Relaxed point defects in PbIn2O5 (Cmcm)

Each is one defect in a periodic cell, named by the atoms that it adds and removes. Nearby atoms may have rearranged, and its site needn't be the most stable one. Unless it was free, the lattice is the bulk crystal's, which may come from another functional.

Pb in place of one O atom (In20O49Pb11, charge +3, atomic moments summing to 0.8 μB), loosely relaxed in r2SCAN:
80
Lattice="0 0 -10.7618 0 10.8701 0 10.2217 5.435 0" pbc="T T T"
In 4.129 9.316 -10.162
In 2.005 3.881 -10.101
In 6.137 3.965 -10.117
O 10.159 8.581 -10.082
In 8.111 9.371 -10.146
In 10.179 14.509 -10.1
O 4.088 3.278 -9.977
O 6.111 8.663 -9.995
O 8.143 14.085 -9.965
O 2.044 8.697 -9.9
O 2.189 5.913 -9.596
O 6.441 5.97 -9.601
O 8.406 11.373 -9.613
O 3.993 11.38 -9.506
O 2.048 2.874 -8.096
Pb 2.068 7.321 -8.079
Pb 6.106 7.4 -8.106
Pb 10.034 7.549 -8.06
O 4.08 8.296 -8.103
O 8.057 8.468 -8.093
Pb 8.164 12.798 -8.091
Pb 4.188 13.016 -8.11
O 10.207 13.681 -8.087
O 6.176 13.797 -8.101
Pb 1.988 10.729 -8.035
O 3.732 11.37 -6.711
O 0.088 0.444 -6.582
O 5.903 5.95 -6.615
O 7.838 11.414 -6.581
O 1.832 5.998 -6.516
O 2.029 8.959 -6.46
O 4.111 3.239 -6.22
O 6.125 8.661 -6.198
O 10.19 8.728 -6.226
O 8.17 14.108 -6.213
In 2.047 3.924 -6.099
In 6.161 3.951 -6.063
In 8.132 9.414 -6.07
In 4.151 9.323 -6.045
In 10.149 14.726 -5.951
In 6.082 6.946 -4.709
In 10.188 6.992 -4.705
In 4.051 12.402 -4.7
In 8.133 12.409 -4.676
O 2.019 2.184 -4.6
In 1.998 6.885 -4.571
O 8.148 7.638 -4.598
O 3.987 7.652 -4.591
O 0.011 7.641 -4.54
O 6.096 13.072 -4.55
O 2.329 4.892 -4.194
O 6.333 4.946 -4.184
O 4.26 10.397 -4.226
O 8.405 10.405 -4.195
O 0.019 10.405 -4.076
O 6.079 8.023 -2.758
O 10.215 8.073 -2.768
Pb 8.116 8.922 -2.761
O 4.062 2.56 -2.701
Pb 2.062 3.449 -2.72
Pb 6.091 3.476 -2.712
O 2.021 8.063 -2.671
Pb 4.077 8.93 -2.727
O 8.174 13.499 -2.684
Pb 10.2 14.379 -2.615
O 7.88 10.355 -1.261
O 1.804 4.892 -1.231
O 5.881 4.935 -1.238
O 3.977 10.374 -1.225
In 10.192 7.034 -0.893
O 0.005 7.572 -0.882
O 4.081 7.615 -0.867
O 8.152 7.612 -0.945
O 10.188 15.853 -0.915
O 2.032 2.151 -0.835
In 6.132 6.942 -0.758
In 8.122 12.353 -0.754
O 6.111 13.065 -0.838
In 2.089 6.891 -0.75
In 4.085 12.388 -0.711

Pb in place of one O atom (In20O49Pb11, charge +5, atomic moments summing to 0.8 μB), relaxed in r2SCAN:
80
Lattice="0 0 -10.7618 0 10.8701 0 10.2217 5.435 0" pbc="T T T"
In 2.02 3.91 -10.115
In 6.148 3.943 -10.124
In 4.142 9.302 -10.144
In 8.102 9.336 -10.144
In 10.157 14.494 -10.134
O 4.073 3.263 -9.957
O 10.179 8.447 -9.994
O 8.145 14.043 -9.979
O 6.114 8.637 -9.947
O 2.126 6.002 -9.673
O 6.456 5.944 -9.605
O 2.004 9.071 -9.64
O 8.44 11.326 -9.616
O 3.824 11.378 -9.45
O 2.02 2.966 -8.073
Pb 2.058 7.317 -8.077
Pb 6.098 7.338 -8.094
O 4.068 8.255 -8.104
O 8.123 8.395 -8.07
Pb 8.166 12.749 -8.101
Pb 4.209 13.038 -8.089
O 10.2 13.628 -8.093
O 6.189 13.778 -8.111
Pb 10.132 7.77 -7.984
Pb 2.065 10.725 -8.034
O 0.124 0.481 -6.953
O 3.752 11.365 -6.714
O 5.862 5.918 -6.592
O 7.815 11.396 -6.572
O 1.857 6.017 -6.495
O 2.021 9.052 -6.521
O 4.124 3.229 -6.214
O 6.124 8.624 -6.233
O 8.172 14.088 -6.236
O 10.203 8.766 -6.122
In 6.186 3.936 -6.049
In 2.104 3.968 -6.035
In 4.169 9.306 -6.037
In 8.086 9.41 -6.033
In 10.136 14.708 -6.038
In 6.07 6.918 -4.691
In 10.183 7.013 -4.685
In 4.066 12.396 -4.682
In 8.135 12.401 -4.672
O 2.021 2.179 -4.621
In 2.005 6.891 -4.554
O 8.137 7.63 -4.601
O 0.021 7.662 -4.563
O 3.989 7.662 -4.59
O 6.103 13.074 -4.538
O 6.38 4.933 -4.169
O 0.007 10.422 -4.238
O 4.278 10.393 -4.229
O 8.39 10.4 -4.175
O 2.354 4.908 -4.139
O 10.209 8.058 -2.768
O 4.054 2.55 -2.699
Pb 2.055 3.413 -2.722
Pb 6.095 3.476 -2.701
O 6.068 7.996 -2.728
O 2.022 8.111 -2.701
Pb 8.104 8.916 -2.746
Pb 4.093 8.954 -2.714
O 8.191 13.495 -2.676
Pb 10.185 14.407 -2.688
O 1.717 4.839 -1.237
O 5.816 4.927 -1.227
O 7.884 10.338 -1.244
O 4.062 10.379 -1.187
O 10.166 15.822 -0.996
In 2.068 6.825 -0.892
In 10.188 6.997 -0.919
O 0.052 7.583 -0.893
O 8.159 7.611 -0.918
O 2.017 2.143 -0.826
O 4.02 7.634 -0.825
In 8.142 12.335 -0.761
O 6.108 13.054 -0.828
In 6.115 6.927 -0.746
In 4.071 12.396 -0.724

In in place of one O atom (In21O49Pb10, charge +1), relaxed in r2SCAN:
80
Lattice="0 0 -10.7618 0 10.8701 0 10.2217 5.435 0" pbc="T T T"
In 0.04 9.458 -10.246
O 8.214 14.299 -10.162
In 2.052 3.847 -10.139
In 6.141 4 -10.1
In 8.082 9.43 -10.105
O 1.931 8.717 -10.026
O 6.081 8.774 -9.985
In 3.944 9.369 -10.031
O 4.103 3.315 -9.925
O 0.004 0.633 -9.655
O 10.192 9.047 -9.585
O 4.163 11.419 -9.561
O 6.079 6.031 -9.535
O 8.587 11.405 -9.463
O 1.653 5.861 -9.45
O 2.083 2.812 -8.075
Pb 3.385 6.135 -8.057
Pb 10.218 7.413 -8.073
Pb 6.183 7.563 -8.073
O 4.117 8.338 -8.076
O 8.149 8.356 -8.074
In 10.218 10.826 -8.083
Pb 4.154 12.88 -8.07
Pb 8.389 13.279 -8.071
O 6.228 13.816 -8.067
O 1.621 5.833 -6.704
O 8.587 11.391 -6.692
O 6.034 6.034 -6.607
O 4.046 11.416 -6.582
O 10.151 6.036 -6.518
O 10.192 8.973 -6.488
O 4.113 3.317 -6.226
O 6.089 8.776 -6.163
O 1.962 8.664 -6.148
In 3.958 9.362 -6.106
In 2.058 3.835 -6.011
In 6.157 4 -6.049
In 8.096 9.413 -6.035
O 8.241 14.308 -5.966
In 0.083 9.44 -5.92
In 1.989 6.979 -4.769
In 6.088 7.015 -4.689
In 4.101 12.375 -4.676
In 8.174 12.448 -4.72
In 10.18 6.966 -4.582
O 4.04 7.603 -4.586
O 8.185 7.689 -4.56
O 6.123 13.085 -4.596
O 1.998 2.204 -4.55
O 10.198 13.034 -4.5
O 2.161 4.967 -4.215
O 6.13 4.989 -4.162
O 4.084 10.353 -4.182
O 8.08 10.44 -4.187
O 0.173 10.42 -4.079
O 4.08 2.59 -2.694
Pb 2.086 3.542 -2.696
Pb 6.141 3.506 -2.69
O 2.02 7.985 -2.689
O 6.098 8.054 -2.682
O 10.202 8.167 -2.703
Pb 3.999 8.893 -2.687
Pb 8.097 8.992 -2.688
O 8.142 13.489 -2.701
Pb 10.216 14.282 -2.703
O 10.094 15.853 -1.328
O 2.089 4.969 -1.18
O 6.04 4.992 -1.221
O 3.955 10.365 -1.197
O 8.009 10.45 -1.198
O 10.191 13.045 -0.894
O 1.992 2.203 -0.831
In 10.182 6.966 -0.841
O 4.034 7.612 -0.783
O 8.197 7.713 -0.809
O 6.123 13.087 -0.805
In 6.089 7.017 -0.688
In 4.105 12.381 -0.706
In 8.173 12.451 -0.674
In 1.98 6.991 -0.605

In in place of one O atom (In21O49Pb10, charge +3), loosely relaxed in r2SCAN:
80
Lattice="0 0 -10.7618 0 10.8701 0 10.2217 5.435 0" pbc="T T T"
O 10.185 8.719 -10.168
In 8.131 9.387 -10.16
In 2.003 3.944 -10.109
In 6.131 3.967 -10.13
In 4.12 9.382 -10.083
In 10.164 14.599 -10.057
O 4.083 3.283 -10.003
O 6.105 8.696 -10.028
O 8.146 14.12 -9.961
O 2.013 6.065 -9.684
O 6.349 5.973 -9.601
O 8.014 11.398 -9.613
O 1.974 9.229 -9.451
O 3.617 11.41 -9.377
Pb 10.056 7.35 -8.276
Pb 4.125 2.201 -8.09
O 2.05 2.951 -8.129
Pb 2.071 7.347 -8.066
Pb 6.138 7.415 -8.108
O 4.115 8.284 -8.112
O 8.09 8.415 -8.142
Pb 8.135 12.802 -8.082
O 10.18 13.605 -8.07
O 6.137 13.789 -8.1
In 2.168 10.65 -7.824
O 0.456 0.273 -6.712
O 3.817 11.344 -6.677
O 5.992 5.956 -6.612
O 8.074 11.378 -6.586
O 1.977 5.97 -6.545
O 2.094 8.893 -6.431
O 10.18 8.529 -6.32
O 4.085 3.253 -6.186
O 6.161 8.662 -6.188
O 8.151 14.111 -6.218
In 1.969 3.889 -6.128
In 6.145 3.946 -6.064
In 8.197 9.346 -6.118
In 4.201 9.28 -5.979
In 10.161 14.665 -5.987
In 0.003 1.502 -4.776
In 6.109 6.933 -4.693
In 4.071 12.393 -4.702
In 8.151 12.369 -4.679
O 2.033 2.142 -4.617
In 2.017 6.881 -4.609
O 8.169 7.572 -4.596
O 6.117 13.041 -4.558
O 0.016 7.619 -4.545
O 4.017 7.613 -4.542
O 1.998 4.865 -4.216
O 6.254 4.924 -4.18
O 8.26 10.343 -4.229
O 4.176 10.383 -4.177
O 10.163 15.818 -4.146
Pb 2.039 3.396 -2.755
O 10.214 8.021 -2.798
Pb 8.141 8.89 -2.763
O 4.061 2.561 -2.724
Pb 6.085 3.466 -2.707
O 6.064 8.028 -2.714
O 2.007 8.099 -2.707
Pb 4.079 8.952 -2.667
O 8.185 13.482 -2.67
Pb 10.173 14.417 -2.624
O 2.092 4.855 -1.269
O 8.202 10.375 -1.29
O 5.924 4.955 -1.248
O 4.122 10.419 -1.151
O 2.016 2.148 -0.868
In 2.044 6.844 -0.901
In 10.181 7.067 -0.879
O 8.134 7.607 -0.934
O 10.187 15.874 -0.949
O 0.05 7.641 -0.815
O 3.978 7.692 -0.783
O 6.09 13.066 -0.847
In 6.092 6.968 -0.734
In 4.039 12.432 -0.702
In 8.116 12.374 -0.743

In in place of one O atom (In21O49Pb10, charge +5), loosely relaxed in r2SCAN:
80
Lattice="0 0 -10.7618 0 10.8701 0 10.2217 5.435 0" pbc="T T T"
In 0.094 9.465 -10.248
In 2.082 3.939 -10.124
In 6.248 3.965 -10.067
In 4.017 9.343 -10.091
In 8.307 9.349 -10.114
O 0.07 3.254 -9.969
O 4.146 3.288 -9.962
O 8.409 14.101 -9.846
O 1.983 8.714 -9.74
O 1.789 5.964 -9.613
O 6.052 6.037 -9.645
O 10.128 5.982 -9.594
O 6.167 9.061 -9.595
O 4.51 11.384 -9.418
O 7.804 11.369 -9.424
Pb 0.047 1.973 -8.077
Pb 4.058 2.209 -8.077
O 2.056 2.933 -8.081
Pb 2.276 7.264 -8.086
Pb 6.244 7.36 -8.076
O 4.16 8.253 -8.071
O 8.262 8.291 -8.077
Pb 6.191 10.701 -8.07
In 8.176 13.014 -8.076
O 6.169 13.831 -8.072
O 4.543 11.369 -6.744
O 7.85 11.37 -6.719
O 0.282 0.572 -6.55
O 2.273 5.917 -6.529
O 6.294 6.036 -6.497
O 6.165 9.051 -6.547
O 1.94 8.672 -6.417
O 8.383 14.13 -6.325
O 4.124 3.241 -6.167
O 0.051 3.262 -6.189
In 6.207 3.964 -6.071
In 3.992 9.335 -6.079
In 2.065 3.904 -5.993
In 8.289 9.344 -6.012
In 0.058 9.483 -5.931
In 4.211 12.433 -4.672
In 8.245 12.423 -4.706
In 0.046 1.575 -4.64
In 2.096 6.919 -4.645
In 6.151 6.922 -4.559
O 0.071 7.656 -4.561
O 4.143 7.699 -4.639
O 6.249 13.116 -4.636
O 2.131 2.173 -4.512
O 8.146 7.684 -4.549
O 3.929 10.42 -4.263
O 6.01 4.915 -4.163
O 8.239 10.424 -4.196
O 1.916 4.924 -4.124
O 10.011 15.876 -4.11
O 0.021 2.623 -2.675
O 4.227 2.564 -2.689
Pb 2.137 3.44 -2.674
Pb 6.228 3.462 -2.687
O 2.124 8.04 -2.713
O 6.108 8.12 -2.689
Pb 0.034 8.916 -2.707
Pb 4.083 9.006 -2.705
Pb 8.235 8.979 -2.68
O 8.231 13.445 -2.696
O 0.271 10.443 -1.306
O 2.334 4.934 -1.222
O 6.451 4.919 -1.207
O 4.061 10.417 -1.152
O 8.385 10.427 -1.164
O 0.064 7.656 -0.867
O 2.128 2.184 -0.826
In 2.073 6.928 -0.761
In 6.127 6.911 -0.831
O 8.123 7.695 -0.822
O 6.235 13.112 -0.752
In 0.03 1.57 -0.731
O 4.119 7.683 -0.75
In 4.2 12.443 -0.7
In 8.235 12.424 -0.687

In in place of one O atom (In21O49Pb10, charge +2, atomic moments summing to 0.8 μB), relaxed in r2SCAN:
80
Lattice="0 0 -10.7618 0 10.8701 0 10.2217 5.435 0" pbc="T T T"
In 2.032 3.859 -10.177
In 0.041 9.465 -10.209
In 6.11 4.016 -10.1
In 8.097 9.394 -10.116
O 4.066 3.299 -9.975
O 1.933 8.734 -10.041
O 6.092 8.771 -9.983
In 3.947 9.376 -10.028
O 8.271 14.241 -9.829
O 0.091 0.641 -9.664
O 10.184 9.06 -9.583
O 4.306 11.409 -9.556
O 1.665 5.864 -9.452
O 6.033 6.029 -9.532
O 8.627 11.411 -9.456
O 2.054 2.846 -8.078
In 0.07 5.356 -8.077
Pb 10.211 7.406 -8.075
Pb 6.181 7.575 -8.073
O 4.117 8.332 -8.075
O 8.152 8.342 -8.076
Pb 4.035 12.851 -8.072
Pb 7.974 12.978 -8.076
O 6.044 13.845 -8.072
Pb 3.42 6.119 -8.05
O 1.628 5.844 -6.685
O 8.603 11.388 -6.711
O 5.937 6.039 -6.603
O 3.928 11.408 -6.573
O 10.086 6.044 -6.511
O 10.197 9.004 -6.509
O 8.313 14.229 -6.313
O 4.092 3.303 -6.186
O 6.106 8.785 -6.174
In 6.143 4.019 -6.064
O 1.982 8.68 -6.12
In 3.978 9.359 -6.097
In 2.057 3.852 -5.975
In 8.118 9.371 -6.02
In 0.11 9.457 -5.944
In 1.984 6.995 -4.767
In 6.087 7.021 -4.68
In 4.121 12.388 -4.686
In 8.195 12.44 -4.702
O 6.182 13.112 -4.688
In 10.177 6.962 -4.566
O 4.047 7.618 -4.572
O 8.186 7.686 -4.572
O 1.992 2.216 -4.537
O 10.175 13.088 -4.533
O 2.221 4.995 -4.195
O 6.359 4.991 -4.188
O 4.213 10.37 -4.177
O 8.173 10.436 -4.197
O 0.203 10.42 -4.081
O 4.139 2.597 -2.701
Pb 2.093 3.545 -2.697
Pb 6.169 3.53 -2.701
O 2.005 8.005 -2.685
O 6.109 8.055 -2.676
O 10.196 8.157 -2.702
Pb 0 8.871 -2.693
Pb 4.006 8.918 -2.682
Pb 8.104 8.986 -2.685
O 8.144 13.469 -2.708
O 9.885 15.827 -1.293
O 2.031 4.994 -1.2
O 6.11 5.002 -1.216
O 3.868 10.393 -1.193
O 7.982 10.449 -1.183
O 1.994 2.205 -0.855
In 10.189 6.939 -0.866
O 10.169 13.08 -0.858
O 4.037 7.632 -0.785
O 8.211 7.71 -0.793
In 6.092 7.03 -0.688
In 4.139 12.395 -0.698
In 8.191 12.444 -0.701
O 6.186 13.134 -0.743
In 1.978 7.007 -0.598

In in place of one O atom (In21O49Pb10, charge +4, atomic moments summing to 0.8 μB), relaxed in r2SCAN:
80
Lattice="0 0 -10.7618 0 10.8701 0 10.2217 5.435 0" pbc="T T T"
In 4.137 9.302 -10.162
In 2.016 3.927 -10.095
In 6.135 3.948 -10.095
In 8.105 9.353 -10.131
O 4.072 3.253 -9.96
O 10.177 8.526 -10.007
O 6.11 8.659 -9.95
In 10.145 14.68 -9.993
O 8.147 14.091 -9.918
O 2.227 5.992 -9.651
O 6.418 5.955 -9.585
O 2.019 9.045 -9.622
O 8.419 11.336 -9.601
O 3.727 11.361 -9.429
O 2.017 2.936 -8.072
Pb 2.066 7.294 -8.061
Pb 6.101 7.365 -8.077
Pb 10.134 7.575 -8.065
O 4.085 8.293 -8.076
O 8.132 8.361 -8.067
In 2.263 10.544 -8.067
Pb 8.141 12.744 -8.088
Pb 4.15 13.026 -8.07
O 10.205 13.495 -8.075
O 6.145 13.75 -8.089
O 0.19 10.876 -8.035
O 3.687 11.362 -6.698
O 5.875 5.925 -6.581
O 7.84 11.372 -6.561
O 1.832 5.973 -6.489
O 2.037 9.021 -6.509
O 8.165 14.109 -6.258
O 4.103 3.226 -6.173
O 6.14 8.635 -6.193
In 10.157 14.691 -6.153
O 10.205 8.564 -6.141
In 2.066 3.925 -6.03
In 6.167 3.932 -6.042
In 4.178 9.316 -6.003
In 8.132 9.375 -6.049
In 6.066 6.919 -4.674
In 4.066 12.405 -4.668
In 8.156 12.402 -4.676
In 1.985 6.902 -4.566
O 0.015 7.698 -4.585
O 3.979 7.658 -4.58
O 2.023 2.179 -4.55
In 10.171 7.066 -4.528
O 8.121 7.639 -4.541
O 6.121 13.064 -4.537
O 0 10.457 -4.39
O 6.363 4.93 -4.158
O 4.292 10.405 -4.204
O 8.459 10.394 -4.195
O 2.316 4.914 -4.146
O 4.08 2.569 -2.683
Pb 2.087 3.468 -2.679
Pb 6.116 3.47 -2.682
O 6.047 8.011 -2.713
O 2.001 8.13 -2.699
O 10.202 8.144 -2.7
Pb 4.071 8.951 -2.702
Pb 8.066 8.969 -2.722
O 8.206 13.507 -2.671
Pb 10.183 14.469 -2.693
O 1.708 4.897 -1.211
O 5.837 4.93 -1.212
O 4.056 10.4 -1.189
O 7.885 10.395 -1.231
O 10.151 15.889 -0.988
In 10.182 7.061 -0.871
O 8.134 7.642 -0.904
O 2.033 2.177 -0.825
In 2.012 6.894 -0.824
O 4.003 7.638 -0.827
O 0.048 7.701 -0.799
O 6.133 13.058 -0.799
In 6.105 6.932 -0.729
In 4.081 12.409 -0.702
In 8.198 12.392 -0.713
